Relaxed structures from a DFT study of an O vacancy in amorphous Ga-Zn oxide (Ga:Zn = 5:1)

They can include metastable forms and reference structures, such as a clean host or a free molecule. Learned potentials proposed many of the starting structures, and made any amorphous part.

A periodic cell (Ga60O101Zn12, charge +2), relaxed in r2SCAN:
173
Lattice="12.803 0 0 0 12.803 0 0 0 12.803" pbc="T T T"
O 0.381 2.098 0.04
O 2.432 8.214 0.05
Zn 11.806 10.617 0.108
Ga 9.51 3.091 0.19
Ga 2.336 10.007 0.239
O 10.055 1.375 0.353
Ga 3.87 7.193 0.483
O 5.349 0.264 0.554
O 9.016 11.727 0.633
O 10.973 4.205 0.699
O 7.571 6.327 0.745
Ga 2.1 2.185 0.763
O 12.702 7.319 0.945
Ga 6.754 7.976 0.948
O 10.442 9.271 0.856
Ga 7.14 12.459 0.956
O 5.515 4.225 1.134
Ga 5.824 2.145 1.18
O 3.847 10.59 1.312
O 11.94 12.241 1.278
O 2.268 0.37 1.375
O 8.315 3.579 1.53
O 1.058 10.502 1.514
Zn 1.078 5.829 1.59
Ga 3.986 12.437 1.591
Ga 8.669 10.092 1.669
Ga 7.069 4.94 1.817
O 3.004 6.112 1.849
Ga 10.187 12.625 1.795
O 5.089 7.934 1.859
O 7.307 1.257 2
Ga 11.404 8.082 1.975
O 1.898 3.372 2.17
O 6.983 11.135 2.248
Ga 0.755 12.361 2.245
O 4.34 2.189 2.253
Zn 3.79 4.16 2.271
Ga 10.851 4.955 2.393
O 7.896 8.562 2.436
O 10.219 6.743 2.611
Ga 4.316 9.421 2.68
Ga 8.648 2.291 2.919
O 12.573 5.231 2.897
O 9.847 10.988 2.883
O 10.005 1.008 3.168
O 0.112 1.152 3.164
O 2.715 8.629 3.236
Ga 1.122 9.581 3.158
O 4.628 12.499 3.326
Ga 8.58 7.194 3.367
O 10.06 3.759 3.486
O 7.525 5.609 3.483
O 12.35 8.687 3.467
Ga 1.261 2.541 3.683
Ga 3.254 6.684 3.669
Ga 4.387 1.422 3.942
O 4.238 5.094 3.918
O 1.153 11.367 3.861
Ga 6.263 11.525 3.921
O 5.196 9.936 4.244
Ga 11.397 0.977 4.447
O 2.805 2.147 4.633
O 1.682 6.202 4.626
O 8.147 2.496 4.701
Ga 0.132 5.23 4.678
Ga 9.788 10.819 4.676
O 5.411 2.564 4.985
O 0.48 3.478 5.079
O 6.402 0.039 5.234
O 8.224 7.417 5.18
O 7.933 10.741 5.158
Ga 9.668 3.438 5.253
Ga 7.58 5.712 5.383
O 3.78 7.508 5.408
Zn 11.85 8.21 5.411
O 10.745 12.212 5.396
Ga 1.421 12.304 5.407
Ga 4.731 4.258 5.456
O 10.315 9.329 5.61
O 0.069 0.73 5.679
O 10.939 2.271 5.774
O 11.818 6.136 5.836
Ga 4.55 9.141 5.811
O 3.085 0.021 5.864
Ga 6.918 1.774 5.889
O 5.903 5.574 6.117
Ga 2.078 7.183 6.114
O 0.887 8.587 6.144
O 8.937 4.785 6.207
Zn 8.47 8.981 6.226
Ga 3.09 2.01 6.546
Ga 12.682 2.432 6.62
Ga 7.319 11.809 6.607
O 3.319 10.18 6.708
O 3.617 3.832 6.854
O 0.659 11.394 6.879
Ga 11.731 12.184 6.957
O 8.058 0.617 7.125
O 5.763 8.512 7.108
O 6.663 3.026 7.335
Ga 1.588 9.881 7.254
O 5.664 11.263 7.35
Ga 4.012 12.077 7.254
O 1.521 1.851 7.512
O 4.439 1.197 7.611
Ga 11.662 5.499 7.582
Ga 5.745 6.696 7.607
O 12.4 3.843 7.819
O 2.09 6.451 7.764
O 7.951 10.256 7.822
Zn 8.058 4.296 7.928
O 7.432 6.143 8.194
O 12.045 0.732 8.268
O 10.874 11.132 8.323
Zn 3.261 4.904 8.432
O 12.205 7.036 8.504
Ga 6.143 9.817 8.492
Ga 5.526 2.314 8.594
O 9.615 8.25 8.63
O 9.212 2.937 8.727
Ga 1.26 0.403 8.775
Ga 8.446 1.267 8.814
O 2.849 11.977 8.751
Ga 9.488 10.098 8.889
O 10.314 5.426 8.974
O 4.567 6.365 8.971
Ga 1.121 7.376 8.995
O 1.433 9.226 8.985
Ga 8.095 7.392 9.321
Zn 0.544 3.208 9.438
O 6.756 1.317 9.572
Ga 10.757 7.124 9.731
O 6.587 8.359 9.706
Ga 11.326 12.416 9.677
O 2.087 4.312 9.848
O 0.368 11.912 9.819
O 9.501 0.239 9.9
O 4.574 3.246 9.909
Ga 10.193 3.836 9.977
O 1.559 1.618 10.148
O 5.388 10.615 10.06
Ga 3.912 11.689 10.279
Ga 1.185 10.431 10.383
Ga 3.209 2.173 10.614
O 11.821 3.419 10.718
Ga 5.239 6.666 10.675
O 9.131 10.276 10.687
O 4.318 0.593 10.771
O 1.295 6.947 10.756
O 8.956 7.02 10.891
O 6.315 5.223 11.047
O 11.389 7.9 11.223
Ga 6.092 0.9 11.254
Ga 2.12 5.357 11.311
O 9.069 3.939 11.447
Zn 6.374 9.554 11.364
O 2.704 10.864 11.395
Ga 9.131 12.011 11.478
O 11.118 12.048 11.547
Ga 5.122 4.011 11.843
Zn 8.061 5.557 11.798
O 7.325 12.481 11.849
O 3.86 5.713 11.871
Zn 9.572 8.687 11.897
O 0.423 9.724 11.895
Ga 0.281 7.853 12.046
O 5.337 7.865 12.106
O 6.198 2.493 12.188
O 3.321 2.89 12.334
Ga 12.424 3.731 12.446
Zn 11.851 0.797 12.533
O 0.961 4.934 12.64
O 7.643 9.312 12.8

A periodic cell (Ga60O101Zn12, charge +2), relaxed in HSE06:
173
Lattice="12.803 0 0 0 12.803 0 0 0 12.803" pbc="T T T"
O 0.386 2.105 0.037
O 2.444 8.226 0.059
Zn 11.795 10.629 0.101
Ga 9.516 3.099 0.2
Ga 2.345 10.012 0.245
O 10.056 1.385 0.365
Ga 3.871 7.2 0.487
O 5.357 0.254 0.572
O 9.021 11.728 0.633
O 10.983 4.2 0.709
O 7.554 6.32 0.741
Ga 2.096 2.182 0.768
O 12.698 7.328 0.937
O 10.441 9.272 0.857
Ga 6.764 7.977 0.953
Ga 7.147 12.457 0.96
O 5.522 4.204 1.14
Ga 5.83 2.131 1.187
O 3.845 10.6 1.324
O 11.944 12.246 1.282
O 2.274 0.374 1.385
O 8.315 3.573 1.535
O 1.067 10.514 1.51
Zn 1.078 5.844 1.582
Ga 3.99 12.442 1.605
Ga 8.674 10.096 1.668
Ga 7.072 4.932 1.812
O 5.095 7.955 1.839
Ga 10.19 12.625 1.796
O 3.01 6.123 1.858
O 7.318 1.254 1.996
Ga 11.403 8.085 1.97
O 1.913 3.359 2.178
Ga 0.759 12.364 2.246
O 4.356 2.182 2.265
Zn 3.802 4.158 2.281
O 6.995 11.141 2.255
Ga 10.861 4.957 2.397
O 7.914 8.558 2.424
O 10.223 6.742 2.604
Ga 4.313 9.422 2.68
Ga 8.654 2.283 2.918
O 12.578 5.237 2.902
O 9.845 10.997 2.881
Ga 1.125 9.59 3.147
O 10.021 1.014 3.163
O 0.125 1.149 3.176
O 2.713 8.637 3.232
O 4.632 12.503 3.336
Ga 8.583 7.186 3.357
O 10.052 3.771 3.483
O 7.517 5.614 3.474
O 12.356 8.694 3.452
Ga 1.276 2.534 3.689
Ga 3.247 6.681 3.676
O 4.226 5.092 3.934
O 1.153 11.37 3.857
Ga 6.263 11.527 3.92
Ga 4.397 1.425 3.951
O 5.193 9.939 4.242
Ga 11.402 0.983 4.45
O 2.813 2.133 4.643
O 1.68 6.213 4.636
O 8.157 2.478 4.698
Ga 0.14 5.231 4.68
Ga 9.793 10.835 4.673
O 5.418 2.567 4.991
O 0.495 3.482 5.073
O 6.412 0.039 5.231
Ga 9.664 3.439 5.243
O 8.227 7.413 5.164
O 7.942 10.754 5.158
Ga 7.57 5.719 5.372
O 3.771 7.524 5.394
Zn 11.856 8.222 5.402
O 10.749 12.221 5.399
Ga 1.414 12.305 5.406
Ga 4.732 4.256 5.465
O 10.317 9.338 5.59
O 0.067 0.733 5.683
O 10.952 2.291 5.76
O 11.829 6.129 5.843
Ga 4.548 9.146 5.81
O 3.074 0.012 5.872
Ga 6.924 1.772 5.889
O 5.902 5.577 6.122
Ga 2.076 7.205 6.11
O 8.911 4.773 6.19
O 0.884 8.598 6.153
Zn 8.473 8.992 6.193
Ga 3.088 2.003 6.552
Ga 12.693 2.441 6.609
Ga 7.318 11.812 6.606
O 3.317 10.175 6.714
O 3.618 3.824 6.856
O 0.652 11.392 6.87
Ga 11.732 12.187 6.96
O 8.05 0.616 7.133
O 5.752 8.511 7.104
O 6.658 3.011 7.343
Ga 1.586 9.891 7.259
O 5.662 11.265 7.343
Ga 4.007 12.073 7.255
O 1.516 1.842 7.506
O 4.433 1.191 7.611
Ga 11.682 5.499 7.588
Ga 5.753 6.702 7.616
O 12.414 3.844 7.811
O 2.104 6.493 7.764
O 7.954 10.262 7.813
Zn 8.05 4.29 7.918
O 7.432 6.144 8.198
O 12.046 0.721 8.275
O 10.87 11.134 8.32
Zn 3.239 4.92 8.413
O 12.215 7.03 8.515
Ga 6.147 9.821 8.481
Ga 5.519 2.3 8.597
O 9.621 8.254 8.633
Ga 1.253 0.405 8.777
Ga 8.441 1.268 8.818
O 9.196 2.941 8.752
O 2.848 11.981 8.753
Ga 9.484 10.1 8.883
O 10.334 5.421 8.975
O 4.577 6.354 8.973
Ga 1.124 7.39 9.001
O 1.425 9.238 8.986
Ga 8.098 7.4 9.31
Zn 0.552 3.217 9.442
O 6.751 1.31 9.575
Ga 10.754 7.123 9.723
O 6.61 8.383 9.675
Ga 11.321 12.41 9.674
O 2.066 4.36 9.833
O 0.366 11.913 9.82
O 9.497 0.234 9.894
O 4.564 3.208 9.922
Ga 10.193 3.842 9.985
O 5.374 10.601 10.048
O 1.574 1.624 10.136
Ga 3.905 11.666 10.274
Ga 1.175 10.432 10.389
Ga 3.225 2.121 10.633
O 11.821 3.425 10.721
Ga 5.2 6.611 10.692
O 9.149 10.282 10.681
O 4.326 0.557 10.789
O 1.292 6.972 10.764
O 8.944 7.013 10.877
O 6.291 5.188 11.061
O 11.37 7.885 11.223
Ga 6.099 0.888 11.254
Ga 2.105 5.375 11.307
Zn 6.345 9.507 11.349
O 2.694 10.858 11.395
O 9.084 3.95 11.46
Ga 9.132 12.008 11.473
O 11.115 12.064 11.543
Zn 8.043 5.556 11.786
Ga 5.105 3.975 11.851
O 3.841 5.702 11.883
Zn 9.557 8.685 11.89
O 0.405 9.723 11.89
O 7.334 12.486 11.858
Ga 0.252 7.861 12.038
O 5.329 7.839 12.083
O 6.188 2.471 12.195
O 3.323 2.868 12.336
Ga 12.426 3.733 12.446
Zn 11.843 0.806 12.547
O 0.959 4.936 12.638
O 7.631 9.307 12.794

A periodic cell (Ga60O101Zn12, charge +2), relaxed in r2SCAN:
173
Lattice="12.803 0 0 0 12.803 0 0 0 12.803" pbc="T T T"
O 0.388 2.095 0.082
O 2.406 8.188 0.139
Zn 11.797 10.641 0.075
Ga 2.354 9.992 0.22
Ga 9.499 3.114 0.26
O 10.093 1.412 0.393
Ga 3.894 7.203 0.482
O 5.367 0.284 0.569
O 7.588 6.357 0.616
O 9.035 11.76 0.587
O 10.964 4.246 0.719
Ga 2.116 2.2 0.767
O 10.426 9.286 0.805
O 12.611 7.309 0.918
Ga 6.808 7.997 0.94
Ga 7.173 12.496 0.937
O 5.48 4.261 1.045
Ga 5.851 2.145 1.174
O 11.938 12.25 1.249
O 3.847 10.573 1.325
O 2.299 0.383 1.377
Zn 1.106 5.925 1.536
O 1.07 10.524 1.469
O 8.331 3.654 1.611
Ga 8.67 10.121 1.625
Ga 4.002 12.416 1.583
Ga 7.035 4.993 1.676
O 5.127 7.957 1.821
Ga 10.185 12.687 1.761
O 3.028 6.11 1.899
O 7.356 1.303 2.008
Ga 11.327 8.1 1.955
O 1.946 3.34 2.218
O 7.015 11.175 2.22
Ga 0.764 12.349 2.204
O 4.416 2.263 2.289
Zn 3.835 4.191 2.302
Ga 10.86 5.006 2.405
O 7.968 8.56 2.398
O 10.185 6.763 2.716
Ga 4.335 9.402 2.714
O 12.612 5.292 2.84
O 9.842 11.026 2.832
Ga 8.67 2.362 3.005
Ga 1.136 9.597 3.099
O 9.989 1.017 3.192
O 0.122 1.094 3.153
O 7.215 5.803 3.307
O 2.697 8.644 3.282
O 4.66 12.545 3.298
O 12.328 8.757 3.383
O 10.131 3.805 3.528
Ga 8.525 7.198 3.471
Ga 1.329 2.405 3.681
Ga 3.255 6.727 3.689
O 1.176 11.347 3.827
Ga 4.479 1.443 3.947
Ga 6.292 11.602 3.885
O 4.442 5.134 3.953
O 5.197 10.086 4.214
Ga 11.407 0.903 4.439
Ga 0.282 5.046 4.544
O 2.883 2.125 4.648
Ga 6.096 6.486 4.645
Ga 9.677 10.828 4.608
O 1.845 6.102 4.72
O 4.575 7.588 4.729
O 8.228 2.662 4.798
O 5.465 2.582 5.01
O 0.506 3.334 5.05
O 7.666 7.489 5.088
O 7.853 10.803 5.109
O 6.428 0.131 5.201
Ga 9.821 3.518 5.321
Zn 11.772 8.56 5.276
O 10.031 9.173 5.358
O 10.767 12.092 5.362
Ga 1.444 12.204 5.413
Ga 4.699 4.183 5.542
O 0.08 0.621 5.671
Ga 4.628 9.16 5.742
O 10.96 2.164 5.758
Ga 6.986 1.842 5.908
O 12.272 6.032 5.899
O 3.091 12.768 5.867
O 0.717 8.595 6.067
Zn 8.197 8.975 6.125
O 5.763 5.555 6.212
Ga 1.153 6.833 6.267
O 9.767 4.838 6.539
Ga 3.082 1.948 6.555
O 3.293 10.042 6.62
Ga 7.285 11.857 6.583
Ga 12.651 2.319 6.663
O 3.547 3.776 6.893
O 0.672 11.28 6.86
Ga 11.766 12.123 6.926
O 8.063 0.63 7.12
O 5.738 8.479 7.11
Ga 1.599 9.749 7.218
O 6.728 3.089 7.346
O 5.638 11.217 7.267
Ga 4.029 12.087 7.261
O 1.52 1.762 7.497
Ga 11.367 5.274 7.498
O 4.478 1.194 7.6
Zn 8.219 4.383 7.748
Ga 5.793 6.659 7.687
O 12.376 3.746 7.831
O 2.114 6.564 7.757
O 7.936 10.257 7.759
O 12.05 0.685 8.232
O 7.456 6.104 8.252
O 10.88 11.089 8.285
Zn 3.223 4.942 8.412
O 12.179 6.872 8.419
Ga 6.143 9.802 8.464
Ga 5.553 2.364 8.573
O 9.636 8.23 8.595
O 9.212 2.932 8.743
O 2.866 11.942 8.736
Ga 1.267 0.377 8.787
Ga 8.443 1.286 8.81
Ga 9.473 10.07 8.833
O 4.54 6.363 8.993
Ga 1.041 7.302 9.046
O 1.359 9.162 8.962
O 10.293 5.381 9.145
Ga 8.123 7.392 9.315
O 6.74 1.308 9.545
Zn 0.507 3.217 9.462
Ga 11.317 12.386 9.639
Ga 10.785 7.097 9.685
O 6.615 8.373 9.666
O 2.037 4.361 9.825
O 0.372 11.888 9.81
O 9.495 0.215 9.859
O 4.556 3.227 9.9
O 5.412 10.628 10.017
O 1.555 1.618 10.142
Ga 10.158 3.772 10.052
Ga 1.179 10.388 10.349
Ga 3.922 11.663 10.268
Ga 3.215 2.137 10.608
O 9.119 10.278 10.633
Ga 5.196 6.638 10.691
O 4.307 0.562 10.791
O 11.796 3.336 10.782
O 1.269 6.947 10.805
O 8.954 7.053 10.901
O 6.28 5.201 11.029
O 11.395 7.968 11.132
Ga 6.09 0.904 11.23
Ga 2.107 5.346 11.324
Zn 6.366 9.534 11.33
O 2.721 10.792 11.352
Ga 9.118 11.999 11.434
O 9.017 3.884 11.499
O 11.116 12.062 11.514
Zn 8.055 5.546 11.695
Ga 5.107 3.994 11.848
O 7.324 12.496 11.828
O 3.832 5.722 11.895
Zn 9.558 8.703 11.85
O 0.43 9.728 11.891
Ga 0.218 7.874 12.038
O 5.303 7.888 12.058
O 6.209 2.484 12.179
O 3.32 2.887 12.316
Zn 11.859 0.806 12.493
Ga 12.416 3.72 12.488
O 0.972 4.908 12.668
O 7.63 9.354 12.777

A periodic cell (Ga60O101Zn12, charge +2), relaxed in HSE06:
173
Lattice="12.803 0 0 0 12.803 0 0 0 12.803" pbc="T T T"
O 0.393 2.102 0.083
O 2.414 8.198 0.144
Zn 11.786 10.655 0.064
Ga 2.366 9.995 0.22
Ga 9.504 3.126 0.278
O 10.093 1.425 0.402
Ga 3.892 7.21 0.481
O 5.376 0.274 0.584
O 7.568 6.352 0.618
O 9.041 11.763 0.582
O 10.974 4.242 0.741
Ga 2.114 2.195 0.77
O 10.424 9.289 0.804
O 12.605 7.315 0.912
Ga 6.818 8 0.945
Ga 7.181 12.494 0.938
O 5.484 4.244 1.046
Ga 5.861 2.128 1.181
O 11.941 12.257 1.249
O 3.847 10.579 1.333
O 2.308 0.385 1.385
Zn 1.106 5.938 1.533
O 1.082 10.535 1.458
O 8.324 3.648 1.622
Ga 8.676 10.128 1.62
Ga 4.008 12.418 1.595
Ga 7.03 4.987 1.677
O 5.131 7.977 1.795
Ga 10.188 12.694 1.757
O 3.032 6.122 1.905
Ga 11.326 8.107 1.948
O 7.371 1.298 2.004
O 1.966 3.322 2.224
O 7.028 11.18 2.223
Ga 0.77 12.35 2.201
O 4.444 2.258 2.307
Zn 3.846 4.184 2.31
Ga 10.875 5.012 2.42
O 7.984 8.56 2.386
O 10.19 6.768 2.712
Ga 4.335 9.4 2.713
O 9.836 11.043 2.828
O 12.624 5.291 2.853
Ga 8.675 2.358 3.01
Ga 1.148 9.606 3.08
O 10.009 1.031 3.184
O 0.139 1.088 3.163
O 7.201 5.816 3.299
O 2.7 8.65 3.282
O 4.668 12.545 3.305
O 12.336 8.775 3.362
O 10.116 3.827 3.534
Ga 8.524 7.192 3.453
Ga 1.355 2.389 3.685
Ga 3.257 6.722 3.695
O 1.179 11.348 3.819
Ga 6.293 11.599 3.885
Ga 4.502 1.441 3.958
O 4.428 5.128 3.965
O 5.195 10.087 4.21
Ga 11.42 0.911 4.436
Ga 0.311 5.034 4.55
Ga 9.67 10.865 4.602
O 2.901 2.102 4.654
O 1.845 6.12 4.731
Ga 6.108 6.498 4.653
O 4.59 7.595 4.701
O 8.242 2.649 4.803
O 5.475 2.589 5.021
O 0.54 3.325 5.048
O 7.685 7.49 5.074
O 7.851 10.823 5.104
O 6.432 0.139 5.195
Ga 9.827 3.518 5.32
Zn 11.78 8.627 5.252
O 10.04 9.223 5.359
O 10.766 12.115 5.362
Ga 1.442 12.195 5.409
Ga 4.706 4.187 5.548
O 0.084 0.615 5.673
O 10.987 2.183 5.741
Ga 4.618 9.158 5.733
Ga 6.992 1.845 5.913
O 12.287 5.982 5.912
O 3.081 12.755 5.876
O 0.696 8.588 6.084
Zn 8.212 8.99 6.1
O 5.753 5.574 6.212
Ga 1.128 6.832 6.274
Ga 3.083 1.947 6.557
O 9.771 4.817 6.555
O 3.284 10.024 6.616
Ga 7.276 11.865 6.581
Ga 12.669 2.32 6.656
O 0.659 11.262 6.838
O 3.55 3.774 6.89
Ga 11.769 12.125 6.922
O 8.05 0.633 7.127
O 5.725 8.481 7.102
Ga 1.593 9.743 7.216
O 5.633 11.226 7.266
Ga 4.027 12.095 7.266
O 6.727 3.083 7.356
O 1.524 1.749 7.493
Ga 11.372 5.252 7.505
O 4.476 1.194 7.596
Ga 5.791 6.671 7.695
O 7.935 10.267 7.746
O 12.378 3.726 7.837
Zn 8.219 4.382 7.763
O 2.102 6.584 7.757
O 12.057 0.672 8.234
O 7.448 6.107 8.256
O 10.874 11.092 8.276
Zn 3.193 4.957 8.392
O 12.178 6.864 8.42
Ga 6.143 9.809 8.45
Ga 5.551 2.355 8.577
O 9.636 8.236 8.594
O 2.867 11.948 8.736
Ga 1.262 0.376 8.789
Ga 8.437 1.285 8.816
O 9.195 2.933 8.781
Ga 9.467 10.076 8.823
O 4.538 6.357 8.991
Ga 1.032 7.31 9.049
O 1.349 9.166 8.961
O 10.306 5.374 9.151
Ga 8.122 7.401 9.303
O 6.734 1.3 9.547
Zn 0.509 3.219 9.476
O 6.633 8.397 9.633
Ga 11.313 12.377 9.631
Ga 10.779 7.097 9.67
O 9.491 0.207 9.849
O 2.021 4.391 9.819
O 0.37 11.882 9.804
O 4.552 3.192 9.914
O 5.396 10.615 10.005
O 1.567 1.618 10.134
Ga 10.156 3.778 10.072
Ga 3.914 11.643 10.265
Ga 1.167 10.384 10.352
Ga 3.227 2.098 10.623
O 9.135 10.284 10.623
Ga 5.152 6.588 10.703
O 4.312 0.532 10.807
O 11.794 3.344 10.797
O 1.254 6.96 10.809
O 8.935 7.049 10.887
O 6.254 5.173 11.04
O 11.372 7.951 11.129
Ga 6.093 0.893 11.23
Ga 2.089 5.359 11.321
Zn 6.337 9.49 11.315
O 2.709 10.784 11.348
Ga 9.118 11.997 11.426
O 9.029 3.902 11.523
O 11.113 12.078 11.505
Zn 8.031 5.55 11.688
Zn 9.542 8.701 11.84
O 7.333 12.502 11.835
Ga 5.097 3.96 11.858
O 3.809 5.713 11.905
O 0.409 9.724 11.883
Ga 0.187 7.878 12.031
O 5.286 7.864 12.029
O 6.203 2.463 12.187
O 3.325 2.865 12.32
Zn 11.851 0.818 12.501
Ga 12.417 3.724 12.5
O 0.969 4.91 12.669
O 7.62 9.349 12.768

A periodic cell (Ga60O101Zn12, charge +2), relaxed in r2SCAN:
173
Lattice="12.803 0 0 0 12.803 0 0 0 12.803" pbc="T T T"
O 0.436 2.104 0.104
O 2.446 8.169 0.135
Zn 11.853 10.661 0.077
Ga 2.347 9.975 0.214
O 10.12 1.415 0.404
Ga 9.572 3.129 0.376
Ga 3.944 7.208 0.498
O 5.325 0.269 0.555
O 9.019 11.802 0.584
O 7.608 6.332 0.675
Ga 2.161 2.202 0.818
O 11.039 4.238 0.791
O 10.433 9.349 0.802
O 12.621 7.39 0.886
Ga 7.128 12.478 0.893
Ga 6.841 7.995 0.959
Ga 5.749 2.148 1.113
O 5.593 4.193 1.092
O 3.833 10.556 1.348
O 11.954 12.28 1.259
O 2.301 0.374 1.399
Zn 1.177 6.046 1.521
O 1.053 10.52 1.457
Ga 8.68 10.153 1.621
Ga 3.991 12.39 1.609
Ga 7.12 4.954 1.759
O 5.163 7.969 1.831
Ga 10.203 12.713 1.753
O 7.28 1.321 1.941
O 8.567 3.704 1.876
O 3.099 6.111 1.901
Ga 11.343 8.161 1.943
O 1.935 3.362 2.24
O 7.016 11.196 2.209
Ga 0.768 12.368 2.224
O 4.341 2.253 2.262
Zn 3.845 4.21 2.318
Ga 10.926 5.146 2.382
O 7.973 8.603 2.413
O 10.154 6.845 2.661
Ga 4.324 9.373 2.732
O 12.678 5.522 2.787
O 9.833 11.083 2.833
Ga 8.505 2.178 3.024
Ga 1.127 9.598 3.096
O 0.137 1.118 3.198
O 10.01 1.096 3.178
O 2.677 8.627 3.278
O 4.683 12.563 3.311
O 7.252 5.821 3.357
O 12.305 8.8 3.395
Ga 8.527 7.254 3.503
Ga 1.343 2.462 3.728
Ga 3.206 6.689 3.734
O 1.194 11.352 3.815
Ga 4.486 1.468 3.936
Ga 6.305 11.594 3.882
O 10.815 4.263 3.969
O 4.476 5.134 3.97
O 5.199 10.091 4.214
Ga 11.422 0.916 4.468
Ga 12.682 4.953 4.502
Ga 9.714 10.8 4.605
O 2.918 2.162 4.671
O 1.798 5.982 4.668
Ga 6.08 6.495 4.652
O 4.551 7.595 4.729
O 8.297 2.744 4.76
O 5.537 2.606 4.948
O 6.535 0.167 5.146
O 0.529 3.358 5.114
O 7.639 7.528 5.106
O 7.881 10.797 5.107
Zn 11.78 8.416 5.29
O 10.05 9.132 5.332
Ga 9.879 3.556 5.367
O 10.771 12.095 5.359
Ga 1.433 12.189 5.413
Ga 4.726 4.173 5.553
O 0.084 0.613 5.708
Ga 4.633 9.164 5.744
O 10.945 2.139 5.81
Ga 7.034 1.875 5.898
O 12.203 6.069 5.924
O 3.073 12.771 5.864
O 0.753 8.499 6.056
Zn 8.22 8.989 6.143
O 5.759 5.572 6.227
Ga 1.175 6.705 6.195
Ga 3.083 1.937 6.567
O 9.736 4.812 6.65
O 3.297 10.058 6.616
Ga 7.318 11.879 6.565
Ga 12.662 2.333 6.683
O 0.652 11.223 6.82
O 3.623 3.74 6.936
Ga 11.777 12.117 6.929
O 8.1 0.659 7.106
O 5.723 8.49 7.126
Ga 1.592 9.697 7.17
O 5.656 11.233 7.226
Ga 4.016 12.057 7.242
O 6.738 3.095 7.333
O 1.53 1.776 7.523
O 4.498 1.17 7.566
Ga 11.345 5.283 7.557
O 2.07 6.468 7.745
Ga 5.78 6.672 7.7
Zn 8.204 4.385 7.827
O 7.944 10.28 7.762
O 12.367 3.752 7.867
O 12.066 0.673 8.25
O 7.433 6.111 8.29
O 10.884 11.086 8.287
Zn 3.223 4.923 8.428
O 12.14 6.873 8.449
Ga 5.542 2.356 8.541
Ga 6.149 9.829 8.455
O 9.615 8.234 8.606
O 2.867 11.947 8.731
Ga 1.271 0.384 8.806
Ga 8.453 1.283 8.818
Ga 9.474 10.077 8.843
O 9.171 2.948 8.859
O 1.381 9.139 8.931
O 4.525 6.374 9.007
Ga 1.027 7.287 9.002
O 10.285 5.376 9.232
Ga 8.106 7.404 9.341
O 6.729 1.284 9.501
Zn 0.491 3.222 9.498
Ga 11.334 12.372 9.647
Ga 10.759 7.108 9.713
O 6.606 8.398 9.669
O 0.389 11.866 9.804
O 9.504 0.207 9.859
O 4.576 3.228 9.893
O 2.078 4.303 9.88
O 5.429 10.661 10.007
O 1.539 1.614 10.17
Ga 10.144 3.778 10.153
Ga 1.224 10.372 10.314
Ga 3.926 11.681 10.263
Ga 3.193 2.182 10.616
O 9.121 10.296 10.639
Ga 5.212 6.647 10.692
O 4.29 0.587 10.772
O 11.801 3.342 10.847
O 1.267 6.946 10.772
O 8.935 7.082 10.932
O 6.312 5.214 11.021
O 11.379 8.019 11.127
Ga 6.08 0.899 11.18
Ga 2.133 5.373 11.328
Zn 6.37 9.547 11.331
O 2.753 10.773 11.343
Ga 9.125 12.014 11.439
O 11.135 12.08 11.524
O 9.033 3.902 11.635
Zn 8.064 5.568 11.741
Ga 5.138 3.993 11.797
O 7.303 12.489 11.801
O 3.871 5.708 11.898
Zn 9.558 8.739 11.864
O 0.47 9.732 11.867
Ga 0.209 7.886 11.993
O 6.209 2.469 12.14
O 5.341 7.881 12.068
O 3.358 2.884 12.343
Zn 11.898 0.828 12.488
Ga 12.484 3.738 12.532
O 1.005 4.961 12.682
O 7.639 9.363 12.783
